Relaxed crystal structures

Lu12OsTa3O28 (C2), relaxed in r2SCAN:
{"group": "C2", "cell": {"a": 17.845, "b": 7.416, "c": 10.314, "beta": 125.2}, "sites": [["Lu", "2a", 0, 0, 0], ["Lu", "2b", 0, 0.5066, 0.5], ["Lu", "4c", 0.1211, 0.2007, 0.8536], ["Lu", "4c", 0.1205, 0.7006, 0.3517], ["Lu", "4c", 0.128, 0.7351, 0.862], ["Lu", "4c", 0.13, 0.2369, 0.3629], ["Lu", "4c", 0.2499, 0.9312, 0.2496], ["Os", "2a", 0, 0.4669, 0], ["Ta", "2b", 0, 0.9715, 0.5], ["Ta", "4c", 0.2489, 0.4649, 0.2483], ["O", "4c", 0.0132, 0.2641, 0.8902], ["O", "4c", 0.0125, 0.761, 0.3885], ["O", "4c", 0.0196, 0.655, 0.8936], ["O", "4c", 0.0231, 0.149, 0.3923], ["O", "4c", 0.1232, 0.4664, 0.1958], ["O", "4c", 0.1242, 0.9686, 0.9838], ["O", "4c", 0.1247, 0.4681, 0.7548], ["O", "4c", 0.1253, 0.9688, 0.6976], ["O", "4c", 0.1257, 0.4694, 0.4864], ["O", "4c", 0.1255, 0.9703, 0.2548], ["O", "4c", 0.2269, 0.7912, 0.5954], ["O", "4c", 0.2276, 0.2849, 0.0977], ["O", "4c", 0.2366, 0.6756, 0.1128], ["O", "4c", 0.2381, 0.1759, 0.615]]}

Lu12Ta3TcO28 (C2), relaxed in r2SCAN:
{"group": "C2", "cell": {"a": 17.838, "b": 7.423, "c": 10.314, "beta": 125.15}, "sites": [["Lu", "2a", 0, 0, 0], ["Lu", "2b", 0, 0.5093, 0.5], ["Lu", "4c", 0.1203, 0.6936, 0.3534], ["Lu", "4c", 0.1213, 0.1946, 0.854], ["Lu", "4c", 0.1294, 0.7323, 0.8619], ["Lu", "4c", 0.1304, 0.2291, 0.3606], ["Lu", "4c", 0.2497, 0.4233, 0.7495], ["Ta", "2a", 0, 0.4654, 0], ["Ta", "4c", 0.2476, 0.9597, 0.7481], ["Tc", "2b", 0, 0.967, 0.5], ["O", "4c", 0.0119, 0.2547, 0.8876], ["O", "4c", 0.0125, 0.7576, 0.3903], ["O", "4c", 0.023, 0.1307, 0.3912], ["O", "4c", 0.0227, 0.6433, 0.892], ["O", "4c", 0.1217, 0.4584, 0.4809], ["O", "4c", 0.1243, 0.9644, 0.7002], ["O", "4c", 0.1247, 0.4631, 0.7536], ["O", "4c", 0.1249, 0.9606, 0.2549], ["O", "4c", 0.1256, 0.4624, 0.1968], ["O", "4c", 0.1257, 0.9636, 0.9873], ["O", "4c", 0.2269, 0.2846, 0.0955], ["O", "4c", 0.227, 0.7767, 0.5987], ["O", "4c", 0.237, 0.1687, 0.6124], ["O", "4c", 0.237, 0.6708, 0.114]]}

Lu12CoTa3O28 (P1), relaxed in r2SCAN:
{"group": "P1", "cell": {"a": 9.616, "b": 7.374, "c": 9.655, "alpha": 112.85, "beta": 82.42, "gamma": 67.19}, "sites": [["Lu", "1a", 0, 0.9607, 0], ["Lu", "1a", 0.2514, 0.0394, 0.2462], ["Lu", "1a", 0.3496, 0.0447, 0.8889], ["Lu", "1a", 0.1427, 0.9691, 0.5954], ["Lu", "1a", 0.1456, 0.5089, 0.6117], ["Lu", "1a", 0.3621, 0.5017, 0.8934], ["Lu", "1a", 0.5005, 0.9712, 0.4984], ["Lu", "1a", 0.7548, 0.0351, 0.7457], ["Lu", "1a", 0.8549, 0.0393, 0.3864], ["Lu", "1a", 0.6406, 0.9619, 0.0984], ["Lu", "1a", 0.6563, 0.4987, 0.1036], ["Lu", "1a", 0.8637, 0.5051, 0.3852], ["Co", "1a", 1.0021, 0.5047, 0.995], ["Ta", "1a", 0.2477, 0.5069, 0.2412], ["Ta", "1a", 0.5024, 0.5002, 0.496], ["Ta", "1a", 0.757, 0.5081, 0.7501], ["O", "1a", 0.7466, 0.1247, 0.0001], ["O", "1a", 0.7554, 0.8776, 0.4906], ["O", "1a", 0.3045, 0.5741, 0.4413], ["O", "1a", 0.1878, 0.4378, 0.0487], ["O", "1a", 0.0255, 0.8752, 0.7397], ["O", "1a", 0.4904, 0.1383, 0.7638], ["O", "1a", 0.6144, 0.1888, 0.3397], ["O", "1a", 0.103, 0.8248, 0.3552], ["O", "1a", 0.8997, 0.443, 0.1357], ["O", "1a", 0.4058, 0.5471, 0.1349], ["O", "1a", 0.3868, 0.1724, 0.1346], ["O", "1a", 0.9006, 0.8096, 0.1308], ["O", "1a", 0.1135, 0.4217, 0.3582], ["O", "1a", 0.6126, 0.5881, 0.3596], ["O", "1a", 0.2455, 0.1384, 0.5022], ["O", "1a", 0.2543, 0.8756, 0.9916], ["O", "1a", 0.8142, 0.576, 0.9446], ["O", "1a", 0.7, 0.4334, 0.5507], ["O", "1a", 0.514, 0.8634, 0.2323], ["O", "1a", 0.9824, 0.1427, 0.2588], ["O", "1a", 0.1002, 0.2276, 0.8455], ["O", "1a", 0.5897, 0.8099, 0.8605], ["O", "1a", 0.3965, 0.4444, 0.6462], ["O", "1a", 0.8936, 0.586, 0.6451], ["O", "1a", 0.8904, 0.1722, 0.6334], ["O", "1a", 0.3859, 0.8397, 0.6355], ["O", "1a", 0.6196, 0.4173, 0.8576], ["O", "1a", 0.1095, 0.5865, 0.8627]]}

Lu12CoTa3O28 (C2), relaxed in PBE0:
{"group": "C2", "cell": {"a": 17.766, "b": 7.438, "c": 10.249, "beta": 125.11}, "sites": [["Lu", "2a", 0, 0, 0], ["Lu", "2b", 0, 0.5136, 0.5], ["Lu", "4c", 0.1211, 0.8199, 0.3879], ["Lu", "4c", 0.1215, 0.3195, 0.8934], ["Lu", "4c", 0.129, 0.7804, 0.8973], ["Lu", "4c", 0.1302, 0.2844, 0.3986], ["Lu", "4c", 0.2494, 0.0888, 0.2505], ["Co", "2a", 0, 0.5655, 0], ["Ta", "2b", 0, 0.0497, 0.5], ["Ta", "4c", 0.2445, 0.5557, 0.2439], ["O", "4c", 0.011, 0.2609, 0.6379], ["O", "4c", 0.0145, 0.7477, 0.1359], ["O", "4c", 0.0192, 0.3809, 0.1329], ["O", "4c", 0.0223, 0.8727, 0.6534], ["O", "4c", 0.1204, 0.0554, 0.2611], ["O", "4c", 0.1197, 0.5601, 0.0543], ["O", "4c", 0.1242, 0.5533, 0.4922], ["O", "4c", 0.1248, 0.048, 0.9961], ["O", "4c", 0.1262, 0.0526, 0.5563], ["O", "4c", 0.1265, 0.5487, 0.7656], ["O", "4c", 0.2273, 0.2226, 0.8622], ["O", "4c", 0.2307, 0.7441, 0.3584], ["O", "4c", 0.2373, 0.3458, 0.3617], ["O", "4c", 0.2396, 0.8443, 0.8621]]}

Lu12Ta3MoO28 (P1), relaxed in r2SCAN:
{"group": "P1", "cell": {"a": 9.667, "b": 7.422, "c": 9.647, "alpha": 112.31, "beta": 81.77, "gamma": 67.82}, "sites": [["Lu", "1a", 0, 0.9607, 0], ["Lu", "1a", 0.2474, 0.0403, 0.2534], ["Lu", "1a", 0.3523, 0.0365, 0.8915], ["Lu", "1a", 0.1359, 0.9689, 0.6097], ["Lu", "1a", 0.1475, 0.4997, 0.6116], ["Lu", "1a", 0.3615, 0.499, 0.9007], ["Lu", "1a", 0.5002, 0.9627, 0.501], ["Lu", "1a", 0.7469, 0.0425, 0.7537], ["Lu", "1a", 0.8531, 0.0356, 0.3869], ["Lu", "1a", 0.6371, 0.9682, 0.1066], ["Lu", "1a", 0.6445, 0.5044, 0.1145], ["Lu", "1a", 0.8593, 0.5059, 0.4059], ["Mo", "1a", 0.9985, 0.4986, 1.0014], ["Ta", "1a", 0.2463, 0.5048, 0.25], ["Ta", "1a", 0.4976, 0.5, 0.5028], ["Ta", "1a", 0.7491, 0.5052, 0.7543], ["O", "1a", 0.746, 0.1367, 0.0081], ["O", "1a", 0.7544, 0.8729, 0.4988], ["O", "1a", 0.3014, 0.5753, 0.4487], ["O", "1a", 0.2016, 0.4227, 0.0494], ["O", "1a", 0.0135, 0.8563, 0.7364], ["O", "1a", 0.4844, 0.1414, 0.7653], ["O", "1a", 0.602, 0.1912, 0.3535], ["O", "1a", 0.0986, 0.8151, 0.3551], ["O", "1a", 0.8961, 0.4763, 0.1635], ["O", "1a", 0.4066, 0.5444, 0.1445], ["O", "1a", 0.3838, 0.1706, 0.1427], ["O", "1a", 0.8845, 0.8399, 0.1367], ["O", "1a", 0.1121, 0.4196, 0.3651], ["O", "1a", 0.6136, 0.5833, 0.3652], ["O", "1a", 0.2446, 0.1324, 0.509], ["O", "1a", 0.2545, 0.8671, 0.9998], ["O", "1a", 0.7992, 0.5759, 0.953], ["O", "1a", 0.6948, 0.4297, 0.5569], ["O", "1a", 0.5118, 0.8614, 0.2375], ["O", "1a", 0.9797, 0.1502, 0.2644], ["O", "1a", 0.1045, 0.183, 0.8593], ["O", "1a", 0.5999, 0.8142, 0.858], ["O", "1a", 0.3866, 0.4607, 0.6603], ["O", "1a", 0.9053, 0.5458, 0.6434], ["O", "1a", 0.8858, 0.1713, 0.6431], ["O", "1a", 0.3884, 0.8331, 0.6382], ["O", "1a", 0.6112, 0.419, 0.8638], ["O", "1a", 0.1057, 0.5801, 0.868]]}

Lu12RuTa3O28 (C2), relaxed in r2SCAN:
{"group": "C2", "cell": {"a": 17.846, "b": 7.412, "c": 10.305, "beta": 125.26}, "sites": [["Lu", "2a", 0, 0, 0], ["Lu", "2b", 0, 0.4995, 0.5], ["Lu", "4c", 0.1202, 0.3053, 0.8898], ["Lu", "4c", 0.1211, 0.805, 0.3886], ["Lu", "4c", 0.1285, 0.2708, 0.3953], ["Lu", "4c", 0.1298, 0.7679, 0.8971], ["Lu", "4c", 0.2497, 0.0743, 0.25], ["Ru", "2a", 0, 0.5381, 0], ["Ta", "2b", 0, 0.034, 0.5], ["Ta", "4c", 0.2484, 0.5408, 0.2487], ["O", "4c", 0.0123, 0.2448, 0.6367], ["O", "4c", 0.0137, 0.7407, 0.1365], ["O", "4c", 0.0211, 0.3555, 0.1472], ["O", "4c", 0.023, 0.8562, 0.6537], ["O", "4c", 0.1234, 0.0379, 0.2639], ["O", "4c", 0.1231, 0.5393, 0.0508], ["O", "4c", 0.1252, 0.035, 0.996], ["O", "4c", 0.1255, 0.0367, 0.5534], ["O", "4c", 0.1248, 0.538, 0.4949], ["O", "4c", 0.1258, 0.5357, 0.7651], ["O", "4c", 0.2265, 0.2136, 0.8587], ["O", "4c", 0.228, 0.7229, 0.3571], ["O", "4c", 0.2368, 0.3302, 0.3608], ["O", "4c", 0.2382, 0.8293, 0.8613]]}

Lu12Ta3ReO28 (C2), relaxed in r2SCAN:
{"group": "C2", "cell": {"a": 17.826, "b": 7.424, "c": 10.324, "beta": 125.08}, "sites": [["Lu", "2a", 0, 0, 0], ["Lu", "2b", 0, 0.5063, 0.5], ["Lu", "4c", 0.1213, 0.1945, 0.8542], ["Lu", "4c", 0.1206, 0.6933, 0.3533], ["Lu", "4c", 0.1296, 0.2289, 0.3608], ["Lu", "4c", 0.13, 0.7314, 0.8633], ["Lu", "4c", 0.2497, 0.4232, 0.7494], ["Ta", "2a", 0, 0.4652, 0], ["Ta", "4c", 0.2478, 0.959, 0.748], ["Re", "2b", 0, 0.9649, 0.5], ["O", "4c", 0.0121, 0.2547, 0.8882], ["O", "4c", 0.0123, 0.7575, 0.3898], ["O", "4c", 0.0212, 0.1342, 0.3894], ["O", "4c", 0.0227, 0.643, 0.8919], ["O", "4c", 0.1221, 0.4592, 0.4814], ["O", "4c", 0.1244, 0.9627, 0.7012], ["O", "4c", 0.1255, 0.4624, 0.1969], ["O", "4c", 0.1248, 0.4632, 0.7537], ["O", "4c", 0.1248, 0.9606, 0.255], ["O", "4c", 0.1258, 0.9632, 0.9876], ["O", "4c", 0.2268, 0.2843, 0.0957], ["O", "4c", 0.2269, 0.7775, 0.5981], ["O", "4c", 0.2366, 0.1685, 0.6122], ["O", "4c", 0.2372, 0.6706, 0.1145]]}

Lu12FeTa3O28 (C2), relaxed in r2SCAN:
{"group": "C2", "cell": {"a": 17.716, "b": 7.384, "c": 10.26, "beta": 125.08}, "sites": [["Lu", "2a", 0, 0, 0], ["Lu", "2b", 0, 0.5122, 0.5], ["Lu", "4c", 0.1192, 0.316, 0.8926], ["Lu", "4c", 0.121, 0.8152, 0.387], ["Lu", "4c", 0.1275, 0.2843, 0.3943], ["Lu", "4c", 0.1295, 0.7755, 0.8976], ["Lu", "4c", 0.249, 0.082, 0.2506], ["Fe", "2a", 0, 0.5483, 0], ["Ta", "2b", 0, 0.044, 0.5], ["Ta", "4c", 0.2467, 0.5518, 0.2472], ["O", "4c", 0.0124, 0.2554, 0.6379], ["O", "4c", 0.015, 0.7425, 0.1346], ["O", "4c", 0.022, 0.3804, 0.1443], ["O", "4c", 0.0227, 0.8642, 0.6537], ["O", "4c", 0.1197, 0.0512, 0.2603], ["O", "4c", 0.1197, 0.5515, 0.0543], ["O", "4c", 0.1246, 0.0428, 0.9956], ["O", "4c", 0.1246, 0.5508, 0.4946], ["O", "4c", 0.126, 0.0473, 0.5537], ["O", "4c", 0.1271, 0.5435, 0.7666], ["O", "4c", 0.2268, 0.218, 0.8628], ["O", "4c", 0.2305, 0.745, 0.3558], ["O", "4c", 0.2369, 0.3411, 0.3622], ["O", "4c", 0.2394, 0.8393, 0.8618]]}

Lu12MnTa3O28 (C2), relaxed in r2SCAN:
{"group": "C2", "cell": {"a": 17.748, "b": 7.386, "c": 10.273, "beta": 125.17}, "sites": [["Lu", "2a", 0, 0, 0], ["Lu", "2b", 0, 0.519, 0.5], ["Lu", "4c", 0.1201, 0.3216, 0.8916], ["Lu", "4c", 0.12, 0.8224, 0.3852], ["Lu", "4c", 0.1291, 0.2909, 0.3987], ["Lu", "4c", 0.1286, 0.781, 0.8977], ["Lu", "4c", 0.2493, 0.0903, 0.2502], ["Mn", "2a", 0, 0.5479, 0], ["Ta", "2b", 0, 0.0508, 0.5], ["Ta", "4c", 0.2462, 0.5572, 0.2458], ["O", "4c", 0.0122, 0.2623, 0.6374], ["O", "4c", 0.0139, 0.7515, 0.1342], ["O", "4c", 0.0229, 0.8709, 0.6535], ["O", "4c", 0.024, 0.394, 0.1515], ["O", "4c", 0.1181, 0.0614, 0.2588], ["O", "4c", 0.1205, 0.5525, 0.0534], ["O", "4c", 0.1245, 0.5584, 0.4942], ["O", "4c", 0.1247, 0.0503, 0.9961], ["O", "4c", 0.126, 0.0545, 0.5538], ["O", "4c", 0.1271, 0.5501, 0.7659], ["O", "4c", 0.2272, 0.2251, 0.8629], ["O", "4c", 0.2294, 0.7529, 0.3532], ["O", "4c", 0.2374, 0.3477, 0.3633], ["O", "4c", 0.238, 0.8455, 0.8606]]}

Lu12Ta3WO28 (P1), relaxed in r2SCAN:
{"group": "P1", "cell": {"a": 9.684, "b": 7.42, "c": 9.649, "alpha": 112.51, "beta": 82, "gamma": 67.67}, "sites": [["Lu", "1a", 0, 0.9607, 0], ["Lu", "1a", 0.2486, 0.0338, 0.2519], ["Lu", "1a", 0.3531, 0.0306, 0.8902], ["Lu", "1a", 0.1373, 0.9632, 0.6084], ["Lu", "1a", 0.1467, 0.4955, 0.6115], ["Lu", "1a", 0.3632, 0.4935, 0.8985], ["Lu", "1a", 0.4999, 0.9575, 0.5006], ["Lu", "1a", 0.7488, 0.0345, 0.7514], ["Lu", "1a", 0.8533, 0.0308, 0.388], ["Lu", "1a", 0.6362, 0.9621, 0.1049], ["Lu", "1a", 0.6459, 0.4973, 0.1128], ["Lu", "1a", 0.8603, 0.4969, 0.3985], ["W", "1a", 0.9995, 0.4952, 1.0011], ["Ta", "1a", 0.2473, 0.4997, 0.2499], ["Ta", "1a", 0.4989, 0.4934, 0.5015], ["Ta", "1a", 0.751, 0.4993, 0.7524], ["O", "1a", 0.7454, 0.1266, 0.0056], ["O", "1a", 0.7548, 0.866, 0.4956], ["O", "1a", 0.3019, 0.5683, 0.4479], ["O", "1a", 0.2011, 0.4189, 0.0479], ["O", "1a", 0.0147, 0.8536, 0.736], ["O", "1a", 0.486, 0.1344, 0.7645], ["O", "1a", 0.6053, 0.1849, 0.3496], ["O", "1a", 0.0978, 0.8088, 0.3563], ["O", "1a", 0.892, 0.4473, 0.1515], ["O", "1a", 0.4048, 0.5416, 0.1436], ["O", "1a", 0.3842, 0.1651, 0.1411], ["O", "1a", 0.8879, 0.8277, 0.1358], ["O", "1a", 0.112, 0.4133, 0.362], ["O", "1a", 0.6115, 0.5792, 0.3649], ["O", "1a", 0.2444, 0.1271, 0.5079], ["O", "1a", 0.2548, 0.863, 0.998], ["O", "1a", 0.7989, 0.5745, 0.9535], ["O", "1a", 0.6963, 0.4233, 0.5548], ["O", "1a", 0.5121, 0.8566, 0.237], ["O", "1a", 0.9823, 0.1391, 0.2646], ["O", "1a", 0.1064, 0.179, 0.8584], ["O", "1a", 0.5979, 0.8065, 0.8574], ["O", "1a", 0.3895, 0.4499, 0.6567], ["O", "1a", 0.9036, 0.5454, 0.6429], ["O", "1a", 0.887, 0.1658, 0.6417], ["O", "1a", 0.3883, 0.8274, 0.6374], ["O", "1a", 0.6135, 0.4119, 0.862], ["O", "1a", 0.1074, 0.5768, 0.8661]]}
